Relaxed structures from a DFT study of one Cl2 molecule in phosphosilicate glass with one P to eight Si (modelled as Si32P4O74)

They can include metastable forms, forms that only their symmetry keeps from distorting, and reference structures, such as a clean host or a free molecule. Many lattices were held, and may come from another functional. Learned potentials proposed many of the starting structures, and made any amorphous part.

A cell of the film with one added Cl2 (2 Cl, 74 O, 4 P and 32 Si atoms), relaxed in r2SCAN+rVV10:
112
Lattice="11.4814 -0.0971 -0.2241 -0.0976 11.6864 0.1578 -0.2229 0.1594 11.5289" pbc="T T T"
O 10.392 3.464 -0.136
Si 5.219 1.019 -0.015
O 9.051 8.349 0.008
Si 3.531 8.191 0.237
O 7.798 3.576 0.313
Si 11.259 2.228 0.394
O 10.257 0.943 0.534
Si 9.199 4.376 0.469
O 8.345 10.87 0.862
O 2.156 0.149 1.072
P 5.91 7.102 1.103
O 3.098 9.438 1.132
O 1.492 4.898 1.214
O 4.341 7.127 1.201
O 6.521 8.425 1.182
O 0.365 8.275 1.353
O 5.512 1.01 1.58
O 10.617 10.438 1.61
P 9.525 11.547 1.657
O 9.497 4.748 1.995
O 0.404 2.732 2.083
Si 2.595 10.596 2.121
O 6.406 6.169 2.238
P 1.441 3.915 2.282
O 2.771 3.121 2.53
Si 0.021 9.348 2.496
O 9.24 0.384 2.799
O 5.267 3.949 2.875
Si 5.074 0.441 3.034
O 1.384 10.032 3.027
O 3.793 11.042 3.076
O 10.698 8.546 3.441
Si 6.216 5.112 3.47
Si 4.027 3.176 3.573
Si 9.232 4.816 3.581
O 1.034 4.505 3.677
O 4.494 1.68 3.916
O 7.667 4.565 3.872
O 6.185 11.389 3.943
O 9.646 6.263 4.147
O 10.136 3.68 4.291
Si 10.611 7.459 4.622
O 5.513 5.74 4.793
Si 0.227 3.744 4.881
O 3.561 4.032 4.858
O 0.821 2.243 4.989
O 3.102 6.711 5.123
O 8.032 9.847 5.148
O 0.562 6.979 5.27
Si 7.033 11.114 5.266
Si 4.062 5.459 5.484
O 7.836 0.799 5.557
O 10.01 8.225 5.896
O 1.911 9.055 5.891
O 10.387 0.936 5.986
Si 1.935 7.439 5.989
Si 0.489 1.314 6.286
O 0.446 4.461 6.315
Si 8.65 8.944 6.35
O 1.219 11.634 6.313
O 6.078 10.713 6.541
Si 8.945 1.357 6.567
O 3.666 10.873 6.622
O 8.733 2.942 6.776
O 7.616 7.774 6.787
Si 2.112 10.379 6.771
Cl 5.649 2.333 7.117
O 3.995 5.235 7.085
O 4.71 8.61 7.118
P 4.863 10.057 7.228
O 2.07 6.943 7.54
O 0.815 2.23 7.617
O 9.027 9.891 7.589
O 8.402 5.359 7.661
Cl 3.81 2.123 7.824
Si 0.533 3.838 7.827
Si 7.709 6.772 8.048
O 8.844 0.697 8.052
Si 8.965 3.902 8.067
Si 2.9 5.706 8.21
O 1.819 10.016 8.319
O 10.578 3.956 8.351
O 1.779 4.564 8.567
Si 9.512 11.02 8.619
O 11.114 11.254 8.555
O 6.256 6.536 8.69
O 4.961 10.598 8.692
O 8.65 7.522 9.126
O 8.116 3.308 9.323
O 3.805 6.029 9.53
Si 0.961 10.746 9.473
O 1.984 0.226 9.931
Si 5.386 5.854 9.851
O 5.738 4.288 9.964
O 9.202 10.628 10.129
Si 5.208 10.126 10.231
Si 6.918 3.286 10.422
O 10.909 7.249 10.392
O 6.775 9.821 10.363
Si 9.305 7.292 10.569
O 4.273 8.847 10.562
O 0.548 9.73 10.642
O 6.198 1.862 10.678
O 8.82 5.874 11.13
Si 2.086 1.169 11.235
O 3.545 1.884 11.238
O 0.81 2.176 11.18
O 2.004 7.626 11.174
Si 8.166 9.94 11.154
O 4.77 11.332 11.191
O 5.898 6.491 11.286
Si 0.532 8.263 11.326

A cell of the film with one added Cl2 (2 Cl, 74 O, 4 P and 32 Si atoms), relaxed in r2SCAN+rVV10:
112
Lattice="11.4814 -0.0971 -0.2241 -0.0976 11.6864 0.1578 -0.2229 0.1594 11.5289" pbc="T T T"
O 10.4 3.528 -0.125
Si 3.531 8.14 0.136
O 9.179 8.442 0.081
O 7.786 3.639 0.256
Si 11.292 2.319 0.429
Si 9.186 4.437 0.451
O 10.287 1.047 0.652
O 4.589 4.532 0.732
P 5.201 5.835 0.94
O 3.119 9.393 1.034
O 8.496 10.908 1.033
O 2.27 0.158 1.066
O 4.217 7.038 1.121
O 1.475 5.064 1.245
O 0.445 8.223 1.349
O 5.452 1.062 1.495
O 10.832 10.499 1.511
P 9.724 11.57 1.763
O 9.479 4.82 1.976
O 0.463 2.86 2.089
Si 2.694 10.552 2.054
O 6.145 5.947 2.197
P 1.49 4.054 2.287
Cl 6.38 9.004 2.262
Si 0.135 9.355 2.446
O 2.828 3.276 2.498
O 9.556 0.283 2.975
Si 5.062 0.465 2.952
O 1.512 9.989 2.999
O 3.946 10.916 2.968
O 5.46 3.65 3.183
O 10.734 8.646 3.385
Si 4.003 3.111 3.617
Si 9.308 4.912 3.572
Si 6.236 5.005 3.558
O 1.092 4.598 3.707
O 4.245 1.543 3.862
O 7.757 4.722 3.93
O 6.274 11.622 3.863
Cl 5.565 8.531 4.012
O 9.78 6.344 4.126
O 10.194 3.747 4.255
Si 10.676 7.59 4.597
Si 0.277 3.804 4.882
O 3.517 3.985 4.889
O 5.52 5.639 4.868
O 0.854 2.294 4.995
O 3.148 6.704 5.145
O 7.997 10.029 5.22
Si 7.036 11.331 5.235
O 0.636 7.173 5.285
O 7.871 1.012 5.474
Si 4.047 5.402 5.507
O 10.026 8.39 5.822
O 2.139 9.153 5.945
O 10.425 0.993 6.024
Si 2.037 7.531 6
Si 0.531 1.37 6.301
O 0.473 4.524 6.321
Si 8.669 9.068 6.338
O 1.285 11.695 6.378
Si 8.973 1.496 6.523
O 5.962 11.077 6.456
O 8.838 3.086 6.75
O 7.696 7.846 6.775
O 4.884 8.772 6.84
Si 2.124 10.428 6.923
O 3.977 5.18 7.104
O 3.653 10.973 7.161
P 4.996 10.169 7.252
O 2.136 7.005 7.542
O 0.856 2.292 7.619
O 9.057 9.957 7.615
Si 0.561 3.889 7.833
O 8.455 5.462 7.774
O 8.737 0.793 7.973
Si 9.027 3.983 8.089
Si 7.733 6.883 8.065
Si 2.904 5.73 8.209
O 10.632 4.031 8.385
O 1.54 9.963 8.354
O 1.788 4.613 8.593
O 6.241 6.671 8.625
Si 9.397 11.149 8.625
O 5.499 10.382 8.723
O 10.988 11.417 8.709
O 8.575 7.676 9.2
O 8.202 3.293 9.309
O 3.829 6.061 9.496
Si 0.811 10.782 9.537
O 5.855 4.312 9.707
Si 5.416 5.856 9.732
O 1.936 0.195 9.944
O 8.909 10.791 10.098
Si 5.286 10.092 10.312
Si 6.951 3.319 10.35
O 10.886 7.246 10.372
O 4.291 8.84 10.5
O 6.198 1.915 10.621
Si 9.295 7.362 10.598
O 0.374 9.773 10.704
O 1.981 7.691 10.988
O 6.693 9.694 10.973
O 4.734 11.403 11.048
O 3.519 1.926 11.111
O 8.784 5.944 11.126
Si 2.087 1.179 11.215
O 0.808 2.183 11.206
O 5.834 6.457 11.225
Si 0.513 8.268 11.293
Si 8.224 10.015 11.303
Si 4.966 1.245 11.424

A cell of the film with one added Cl2 (2 Cl, 74 O, 4 P and 32 Si atoms), relaxed in r2SCAN+rVV10:
112
Lattice="11.4814 -0.0971 -0.2241 -0.0976 11.6864 0.1578 -0.2229 0.1594 11.5289" pbc="T T T"
Si 5.147 1.048 -0.028
O 10.314 3.365 0.11
Si 3.587 8.184 0.189
O 7.75 3.779 0.314
Si 9.205 4.455 0.548
Si 11.237 2.152 0.578
O 10.283 0.845 0.804
O 8.412 10.729 0.938
O 2.194 0.127 1.054
P 5.95 7.091 1.084
O 3.17 9.436 1.087
O 1.539 4.825 1.19
O 4.381 7.123 1.163
O 6.58 8.407 1.156
O 10.774 10.191 1.232
O 0.489 8.049 1.293
O 5.302 0.945 1.59
P 9.7 11.221 1.7
O 9.447 5.025 2.036
Si 2.603 10.556 2.086
O 0.494 2.704 2.198
O 6.397 6.167 2.242
Cl 7.558 1.679 2.328
P 1.531 3.894 2.304
Si 0.101 9.189 2.354
O 2.871 3.114 2.54
O 1.399 9.931 2.941
O 5.336 3.939 2.969
Si 4.98 0.389 3.091
O 9.559 11.294 3.142
O 3.692 11.008 3.16
Cl 9.15 2.296 3.286
O 10.745 8.53 3.337
Si 6.213 5.175 3.528
Si 4.083 3.163 3.631
Si 9.214 5.078 3.641
O 1.192 4.549 3.688
O 4.507 1.655 3.989
O 7.677 4.723 3.985
O 6.083 11.288 3.965
O 9.444 6.558 4.216
O 10.296 4.177 4.45
Si 10.583 7.609 4.633
O 5.444 5.811 4.809
Si 0.358 3.927 4.949
O 3.589 4.002 4.914
O 0.686 2.339 5.005
O 3.005 6.672 5.161
O 7.943 9.831 5.163
O 0.466 6.987 5.319
Si 6.957 11.092 5.286
Si 4.018 5.464 5.52
O 7.763 0.783 5.569
O 10.091 8.49 5.881
O 1.856 9.044 5.903
O 10.329 0.909 6.003
Si 1.86 7.425 6.035
Si 0.421 1.345 6.273
Si 8.635 8.979 6.349
O 1.173 11.672 6.267
O 0.713 4.531 6.401
Si 8.884 1.337 6.578
O 6.009 10.743 6.568
O 3.601 10.896 6.626
O 7.699 7.703 6.706
Si 2.042 10.401 6.745
O 8.728 2.925 6.79
O 3.97 5.228 7.12
O 4.651 8.626 7.11
P 4.794 10.073 7.231
O 0.791 2.228 7.613
O 2.028 6.928 7.588
O 8.877 9.897 7.642
O 8.371 5.305 7.68
Si 0.596 3.836 7.882
Si 7.733 6.752 8.004
O 8.786 0.695 8.07
Si 8.976 3.869 8.088
O 10.6 3.969 8.328
Si 2.892 5.708 8.26
O 1.768 10.036 8.295
O 11.053 11.204 8.537
Si 9.448 11.015 8.639
O 1.824 4.534 8.689
O 6.272 6.606 8.662
O 4.912 10.616 8.691
O 8.701 7.5 9.051
O 8.151 3.268 9.369
O 3.836 6.068 9.543
Si 0.916 10.744 9.464
Si 5.422 5.888 9.818
O 1.906 0.256 9.904
O 5.778 4.318 9.864
O 10.987 7.264 10.234
Si 5.232 10.149 10.212
O 9.197 10.648 10.165
O 6.796 9.845 10.351
Si 6.931 3.351 10.451
Si 9.39 7.266 10.473
O 4.344 8.845 10.538
O 0.598 9.718 10.656
O 6.175 1.958 10.807
O 9.002 5.828 11.035
O 2.093 7.615 11.066
O 4.786 11.371 11.145
Si 2.03 1.168 11.223
O 3.483 1.903 11.17
Si 0.61 8.208 11.241
Si 8.184 9.882 11.161
O 0.718 2.127 11.265
O 5.956 6.473 11.272
O 8.861 8.438 11.461

A cell of the film with one added Cl2 (2 Cl, 74 O, 4 P and 32 Si atoms), relaxed in r2SCAN+rVV10:
112
Lattice="11.4814 -0.0971 -0.2241 -0.0976 11.6864 0.1578 -0.2229 0.1594 11.5289" pbc="T T T"
O 10.376 3.07 -0.063
Si 5.34 1.088 0.032
O 9.826 5.603 0.074
O 2.079 7.574 0.131
O 7.856 3.863 0.252
O 10.895 0.564 0.413
Si 0.062 2.167 0.567
Si 9.396 4.166 0.602
Si 3.429 8.313 0.575
O 2.393 0.256 0.801
O 8.402 0.72 1.05
P 9.438 11.541 0.956
O 1.545 4.822 1.205
P 5.87 7.244 1.196
O 6.412 8.599 1.189
O 4.313 7.205 1.399
O -0.026 8.679 1.405
O 3.064 9.502 1.582
O 5.382 1.083 1.659
O 0.727 2.554 2.029
O 9.893 10.572 2.097
Si 2.47 10.884 2.144
O 9.57 4.157 2.185
P 1.61 3.848 2.279
O 6.437 6.396 2.355
Si 11.213 9.641 2.373
O 3.038 3.25 2.559
O 1.022 10.67 2.815
Si 4.979 0.545 3.141
O 5.55 4.111 3.103
Cl 7.715 2.253 3.317
O 10.162 6.4 3.277
O 3.483 11.43 3.255
Cl 9.523 1.494 3.503
Si 9.42 4.986 3.541
Si 4.239 3.337 3.672
O 1.114 4.396 3.66
Si 6.358 5.413 3.653
O 10.917 8.887 3.741
O 7.895 5.179 4.036
O 5.943 11.262 4.041
O 4.699 1.852 4.067
Si 10.665 7.447 4.392
O 10.246 4.176 4.676
O 3.667 4.164 4.924
Si 0.326 3.861 4.981
O 5.547 5.957 4.957
O 0.609 2.266 5.072
O 7.686 9.557 5.101
O 3.059 6.778 5.212
Si 6.821 10.904 5.335
O 0.482 7.001 5.385
O 9.456 7.573 5.432
O 7.804 0.487 5.596
Si 4.083 5.589 5.603
O 1.832 9.09 5.893
Si 1.87 7.475 6.07
Si 8.6 8.711 6.147
O 10.347 0.825 6.225
Si 0.407 1.351 6.404
O 0.846 4.508 6.364
O 1.18 11.698 6.399
Si 8.822 1.075 6.683
O 5.971 10.616 6.705
O 3.582 10.87 6.707
O 9.627 9.775 6.836
Si 2.021 10.394 6.806
O 8.565 2.639 6.902
O 3.957 5.305 7.194
O 7.685 7.881 7.184
O 8.084 5.169 7.324
O 4.534 8.567 7.263
P 4.716 10.013 7.372
O 2.005 6.993 7.625
O 0.768 2.287 7.699
Si 0.558 3.91 7.861
Si 8.85 3.858 7.927
O 8.683 0.167 8.033
O 10.48 4.064 8.1
Si 7.706 6.557 8.098
Si 2.851 5.775 8.316
O 1.7 9.949 8.329
Si 9.584 10.566 8.254
O 1.735 4.63 8.727
O 11.018 11.129 8.739
O 6.269 6.556 8.825
O 4.747 10.575 8.826
O 8.868 6.582 9.216
O 8.991 9.44 9.224
O 8.104 3.429 9.313
Si 0.994 10.793 9.506
O 3.763 6.127 9.628
O 2.06 0.354 9.685
Si 5.339 5.915 9.967
O 5.683 4.342 10.053
O 10.969 7.573 10.348
O 6.644 9.659 10.261
Si 5.114 10.115 10.351
Si 6.946 3.411 10.453
Si 9.489 7.002 10.624
Si 8.183 9.489 10.616
O 6.335 1.96 10.788
O 4.048 8.986 10.812
O 0.799 9.947 10.85
Si 2.282 1.291 10.984
O 3.745 1.968 11.015
O 1.032 2.328 11.012
O 8.946 10.746 11.299
O 4.94 11.383 11.298
O 5.821 6.571 11.407
O 8.547 8.109 11.354
Si 0.46 8.515 11.514

A cell of the film with one added Cl2 (2 Cl, 74 O, 4 P and 32 Si atoms), relaxed in r2SCAN+rVV10:
112
Lattice="11.5251 -0.2075 0.1174 -0.204 11.3472 0.2688 0.1155 0.2684 11.8634" pbc="T T T"
Si 1.641 0.335 0.204
O 8.999 0.339 0.217
O 1.108 5.948 0.195
Si 7.144 7.088 0.424
Cl 6.354 3.709 0.731
O 9.669 3.296 0.756
O 1.813 1.617 1.185
Si 2.878 2.84 1.248
O 7.838 5.882 1.241
O 1.714 10.299 1.254
O 7.236 8.374 1.405
P 8.408 0.118 1.65
Si 1.806 5.752 1.627
O 6.758 10.893 1.65
O 3.043 6.803 1.724
O 2.272 4.223 1.821
O 4.748 8.969 1.862
O 8.136 1.594 2.14
Si 9.225 2.826 2.214
Si 6.281 9.408 2.205
O 4.038 2.428 2.318
Si 3.706 7.971 2.633
O 0.035 8.603 2.551
O 0.675 6.026 2.726
Si 1.255 9.655 2.654
Si 8.348 5.678 2.759
O 9.022 10.662 2.817
O 9.66 6.564 2.95
O 10.497 2.25 3.019
O 8.61 4.09 2.989
Si 11.171 6.962 3.311
O 2.529 8.87 3.272
O 0.893 10.879 3.634
Si 4.539 2.776 3.811
O 7.185 6.07 3.821
O 6.401 9.53 3.8
O 5.324 4.185 3.866
O 4.482 7.262 3.854
O 5.559 1.659 4.376
Si 10.9 2.131 4.574
O 0.854 3.007 4.553
O 3.257 2.752 4.829
Si 6.33 5.068 4.78
O 11.305 6.97 4.908
O 11.012 0.601 5.09
Si 0.45 11.026 5.163
Si 6.468 9.595 5.406
O 9.854 2.977 5.459
P 2.019 3.416 5.512
Si 4.621 7.255 5.458
O 7.397 4.197 5.609
O 2.135 4.844 5.727
O 1.904 0.176 5.808
Si 6.144 1.233 5.828
O 5.413 5.897 5.83
O 7.977 9.232 5.825
O 0.035 9.6 5.776
O 5.477 8.487 6.014
O 7.678 1.69 6.09
O 3.133 7.483 6.07
O 5.966 10.975 6.08
Si 8.436 3.115 6.208
Si 11.317 7.836 6.235
O 1.768 2.56 6.821
O 5.218 1.959 6.963
O 9.878 7.757 6.952
O 0.93 7.419 7.093
Si 1.739 0.964 7.208
Si 8.785 8.931 7.175
P 2.437 7.286 7.442
O 9.476 10.334 7.603
O 8.763 3.573 7.723
O 0.335 0.549 7.912
O 2.907 0.576 8.218
O 2.88 6.13 8.198
O 2.731 8.628 8.24
O 7.827 8.443 8.364
Si 5.151 2.513 8.495
O 7.731 5.813 8.718
O 6.391 3.487 8.778
Si 10.538 10.62 8.763
O 3.785 3.296 8.902
Si 7.827 4.21 8.883
O 11.182 9.139 9.105
Si 7.343 7.262 9.322
O 5.115 1.18 9.443
O 5.729 7.369 9.42
Si 3.734 0.355 9.591
O 0.58 7.196 9.773
Si 2.961 8.91 9.835
O 3.957 10.152 9.982
O 1.82 4.684 10.053
O 9.777 11.156 10.064
Si 3.351 4.175 10.196
O 8.465 3.898 10.325
P 0.151 8.623 10.295
O 4.469 5.296 10.443
O 10.495 2.258 10.51
O 1.533 9.347 10.509
O 10.84 4.895 10.643
Si 0.768 5.771 10.592
Si 4.838 6.822 10.653
O 3.478 7.679 10.701
O 2.795 0.744 10.837
O 7.942 7.488 10.823
Si 10.36 0.742 11.043
Si 9.89 3.664 11.019
O 10.777 8.452 11.549
O 0.232 0.524 11.563
O 3.445 3.324 11.581
Cl 6.195 2.223 11.744
O 5.693 7.002 12.021

A cell of the film with one added Cl2 (2 Cl, 74 O, 4 P and 32 Si atoms), relaxed in r2SCAN+rVV10:
112
Lattice="11.5251 -0.2075 0.1174 -0.204 11.3472 0.2688 0.1155 0.2684 11.8634" pbc="T T T"
Si 1.65 0.343 0.237
O 9.024 0.113 0.376
O 1.077 5.984 0.355
Si 7.217 7.066 0.444
P 7.641 0.753 0.789
O 9.577 3.24 0.855
O 2.094 1.537 1.242
Si 3.129 2.785 1.183
O 1.632 10.236 1.199
O 7.922 5.89 1.286
O 7.29 8.415 1.365
O 6.54 10.915 1.507
O 2.443 4.157 1.721
Si 1.911 5.676 1.691
O 3.128 6.747 1.765
O 4.79 8.918 1.913
O 8.015 1.501 2.139
O 4.385 2.48 2.173
Si 6.31 9.434 2.158
Si 9.101 2.73 2.285
O 0.074 8.446 2.592
Si 1.239 9.577 2.616
Si 3.741 7.933 2.674
Si 8.372 5.595 2.804
O 0.863 5.895 2.892
O 8.436 3.985 3.035
O 9.793 6.304 3.028
O 10.368 2.201 3.132
O 2.548 8.861 3.247
Si 11.279 6.794 3.392
O 0.828 10.833 3.552
Si 4.656 2.762 3.737
O 6.572 9.621 3.742
O 5.34 4.204 3.945
O 7.252 6.062 3.891
O 4.488 7.232 3.911
O 5.642 1.677 4.395
O 3.207 2.56 4.49
O 0.826 3.115 4.603
Si 10.895 2.181 4.656
Si 6.38 5.061 4.848
O 11.377 6.875 4.995
O 11.105 0.65 5.128
Si 0.417 10.979 5.093
P 2.16 3.273 5.412
Si 6.532 9.637 5.364
Si 4.687 7.244 5.504
O 9.851 2.984 5.579
O 7.409 4.161 5.69
O 2.508 4.643 5.733
O 11.273 9.4 5.678
O 8.042 9.341 5.848
Si 6.166 1.224 5.857
O 5.492 5.909 5.903
O 5.579 8.491 5.944
O 7.716 1.619 6.097
O 5.937 10.966 6.063
O 1.709 11.215 6.055
O 3.237 7.477 6.177
Si 11.295 7.885 6.214
Si 8.415 3.062 6.308
O 2.001 2.293 6.646
O 5.268 1.96 7.01
O 9.875 7.775 6.981
Si 1.855 0.741 7.147
O 1.032 7.861 7.077
Si 8.799 8.976 7.217
P 2.445 7.38 7.502
Cl 10.657 5.376 7.719
O 9.516 10.343 7.706
O 0.448 0.459 7.92
O 8.6 3.415 7.867
Cl 0.137 3.908 7.863
O 3.024 0.373 8.165
O 2.568 6.124 8.216
O 7.812 8.452 8.365
O 2.941 8.61 8.359
Si 5.119 2.517 8.546
O 7.626 5.82 8.657
Si 10.623 10.583 8.837
O 3.726 3.317 8.854
O 6.296 3.522 8.939
Si 7.736 4.229 8.973
O 11.198 9.074 9.17
Si 7.33 7.266 9.325
O 5.058 1.225 9.531
O 5.726 7.436 9.495
Si 3.736 0.32 9.629
O 0.566 7.146 9.901
Si 3.036 8.89 9.965
Si 3.425 4.155 10.214
O 4.006 10.146 10.175
O 9.937 11.113 10.171
O 1.905 4.686 10.292
O 8.424 4.148 10.422
O 4.53 5.299 10.417
P 0.176 8.592 10.375
O 1.567 9.307 10.542
O 10.22 2.236 10.561
O 2.648 0.721 10.749
Si 4.884 6.81 10.729
O 10.896 4.803 10.85
Si 0.788 5.742 10.755
O 7.98 7.442 10.818
O 3.512 7.646 10.84
Si 9.787 3.684 11.122
Si 10.316 0.745 11.153
O 3.687 3.206 11.512
O 7.166 1.876 11.637
O 10.821 8.494 11.642
O 0.2 0.768 11.767
O 5.767 6.94 12.079

A cell of the film with one added Cl2 (2 Cl, 74 O, 4 P and 32 Si atoms), relaxed in r2SCAN+rVV10:
112
Lattice="11.5251 -0.2075 0.1174 -0.204 11.3472 0.2688 0.1155 0.2684 11.8634" pbc="T T T"
O 11.49 0.367 0.206
O 5.587 6.775 0.225
Si 1.545 0.406 0.335
O 1.051 5.921 0.325
O 8.913 0.104 0.383
Si 7.164 7.109 0.435
P 7.556 0.783 0.825
O 9.612 3.169 0.861
O 2.036 1.584 1.33
Si 3.095 2.811 1.28
O 7.836 5.919 1.285
O 7.261 8.48 1.323
O 1.58 10.3 1.277
O 6.441 10.966 1.568
Si 1.866 5.701 1.693
O 2.425 4.198 1.78
O 3.065 6.793 1.775
O 4.766 8.925 1.98
O 7.964 1.52 2.167
Si 6.285 9.457 2.177
Si 9.078 2.723 2.299
O 4.281 2.504 2.351
O 0.035 8.471 2.566
Si 3.696 7.946 2.716
Si 1.196 9.596 2.672
Si 8.335 5.623 2.785
O 0.799 5.924 2.871
O 8.436 4.014 3.009
O 9.747 6.35 2.97
O 10.29 2.14 3.182
O 2.508 8.88 3.29
Si 11.223 6.827 3.37
O 6.629 9.609 3.744
O 0.748 10.79 3.663
Si 4.616 2.84 3.893
O 7.249 6.108 3.898
O 5.36 4.262 4.016
O 4.416 7.228 3.961
O 5.623 1.749 4.512
O 0.826 2.941 4.549
Si 10.853 2.091 4.688
O 3.244 2.749 4.789
Si 6.405 5.131 4.898
O 11.295 6.919 4.966
O 10.984 0.553 5.191
Si 0.414 10.966 5.218
Si 6.594 9.645 5.362
P 1.998 3.369 5.506
Si 4.667 7.3 5.548
O 9.906 2.986 5.639
O 7.475 4.257 5.724
O 2.09 4.796 5.749
O 1.908 0.112 5.806
O 8.092 9.273 5.837
O 0.013 9.544 5.848
Si 6.189 1.254 5.942
O 5.511 5.983 5.949
O 5.551 8.571 5.931
O 6.084 11.011 6.044
O 7.709 1.746 6.245
O 3.23 7.533 6.26
Si 11.324 7.772 6.301
Si 8.478 3.168 6.369
O 1.766 2.489 6.804
O 9.882 7.682 7.015
O 5.232 1.865 7.112
O 0.964 7.376 7.133
Si 1.757 0.898 7.215
Si 8.815 8.886 7.222
P 2.448 7.27 7.575
O 9.538 10.236 7.751
O 8.766 3.602 7.896
O 0.382 0.442 7.952
O 2.935 0.535 8.22
O 2.861 6.09 8.309
O 7.754 8.382 8.306
O 2.661 8.599 8.418
Si 5.137 2.455 8.636
Cl 7.563 0.376 8.739
O 7.549 5.798 8.7
O 3.801 3.346 8.915
O 6.397 3.395 8.93
Si 10.639 10.495 8.882
Si 7.763 4.231 9.015
O 11.233 8.978 9.151
Si 7.256 7.256 9.321
O 5.652 7.435 9.482
Si 3.574 0.373 9.701
O 4.932 1.229 9.688
O 0.545 7.027 9.851
Si 2.861 8.872 10.021
O 3.768 10.173 10.197
Si 3.455 4.137 10.284
O 1.913 4.611 10.264
O 10.058 10.966 10.293
P 0.074 8.44 10.372
Cl 6.87 10.439 10.419
O 10.114 2.146 10.519
O 8.408 4.15 10.482
O 4.539 5.29 10.545
Si 0.782 5.644 10.731
Si 4.83 6.835 10.741
O 1.416 9.18 10.721
O 2.462 0.776 10.797
O 10.915 4.666 10.781
O 7.912 7.442 10.805
O 3.444 7.639 10.84
Si 9.769 3.607 11.122
Si 10.258 0.697 11.207
O 3.678 3.2 11.608
O 10.613 8.236 11.552
O 7.081 1.935 11.698

A cell of the film with one added Cl2 (2 Cl, 74 O, 4 P and 32 Si atoms), relaxed in r2SCAN+rVV10:
112
Lattice="11.5251 -0.2075 0.1174 -0.204 11.3472 0.2688 0.1155 0.2684 11.8634" pbc="T T T"
Si 1.73 0.331 0.165
O 1.048 6.132 0.235
O 9.39 0.215 0.524
Si 7.21 6.895 0.574
P 7.875 0.559 0.776
O 9.675 3.301 0.868
O 1.922 1.615 1.154
Si 2.959 2.869 1.198
O 1.696 10.284 1.231
Cl 4.695 0.294 1.259
O 7.663 5.571 1.371
O 2.232 4.24 1.633
Si 1.864 5.8 1.578
O 3.172 6.772 1.6
O 7.495 8.129 1.6
O 7.115 10.628 1.699
O 7.936 1.597 1.97
Si 9.12 2.699 2.243
O 5.073 8.733 2.247
O 4.093 2.653 2.364
Si 6.609 9.238 2.383
O 0.059 8.57 2.565
Si 1.326 9.587 2.628
O 9.779 6.332 2.726
Si 3.814 7.812 2.67
Si 8.393 5.516 2.808
O 0.871 6.081 2.806
O 10.28 1.954 3.069
O 8.583 3.93 3.133
O 2.627 8.789 3.17
Si 11.198 6.892 3.262
O 1.006 10.781 3.67
Si 4.552 2.902 3.897
O 4.335 6.894 3.888
O 6.849 9.563 3.94
O 7.384 6.067 3.961
O 5.473 4.215 4.072
O 0.828 2.842 4.349
O 5.452 1.662 4.408
Si 10.86 1.97 4.568
O 3.222 2.952 4.85
O 11.083 6.935 4.859
Si 6.498 5.121 4.951
O 11.023 0.444 5.088
Si 0.525 10.929 5.189
P 1.842 3.457 5.384
Si 4.563 7.174 5.452
Si 6.403 9.603 5.497
O 9.944 2.867 5.551
O 1.74 4.891 5.555
O 5.144 8.637 5.731
O 1.916 0.181 5.85
Si 6.126 1.28 5.836
O 7.558 4.271 5.809
O 0.14 9.492 5.793
O 7.683 1.707 5.998
O 5.596 6.032 5.955
O 3.084 7.215 6.09
O 5.942 11.018 6.117
Si 11.257 7.752 6.209
Si 8.519 3.062 6.293
O 7.684 9.024 6.251
O 1.566 2.632 6.699
O 5.281 2.091 6.972
O 0.832 7.217 7.025
O 9.849 7.754 6.97
Si 1.666 1.07 7.18
P 2.32 7.09 7.424
Si 8.785 8.89 7.384
O 9.475 10.343 7.606
O 0.302 0.592 7.915
O 8.823 3.377 7.855
O 2.619 8.472 8.128
O 2.876 0.925 8.183
O 2.714 5.963 8.248
Si 5.179 2.638 8.512
O 7.983 5.772 8.705
O 6.415 3.606 8.826
O 8.147 8.436 8.777
Si 10.525 10.653 8.782
O 3.832 3.47 8.897
Si 7.914 4.168 8.951
O 11.201 9.174 9.092
O 5.112 1.306 9.434
Si 3.74 0.464 9.467
Si 7.575 7.127 9.489
O 5.957 7.247 9.477
O 3.879 10.253 9.457
Si 2.974 8.952 9.638
O 0.543 7.201 9.776
O 9.771 11.18 10.095
Si 3.401 4.235 10.258
O 1.839 4.685 10.276
P 0.188 8.661 10.279
O 1.599 9.344 10.431
O 8.442 3.937 10.453
O 10.456 2.278 10.585
O 4.428 5.417 10.589
O 3.679 7.885 10.582
O 10.839 4.899 10.743
Si 0.751 5.81 10.665
Si 4.944 6.907 10.687
O 2.831 0.702 10.763
O 8.104 7.178 11.023
Si 10.44 0.744 11.067
Si 9.873 3.679 11.125
O 0.373 0.56 11.421
O 7.328 1.327 11.446
O 3.647 3.27 11.56
O 10.849 8.557 11.556
Cl 4.912 10.627 11.918
O 5.743 7.123 12.081
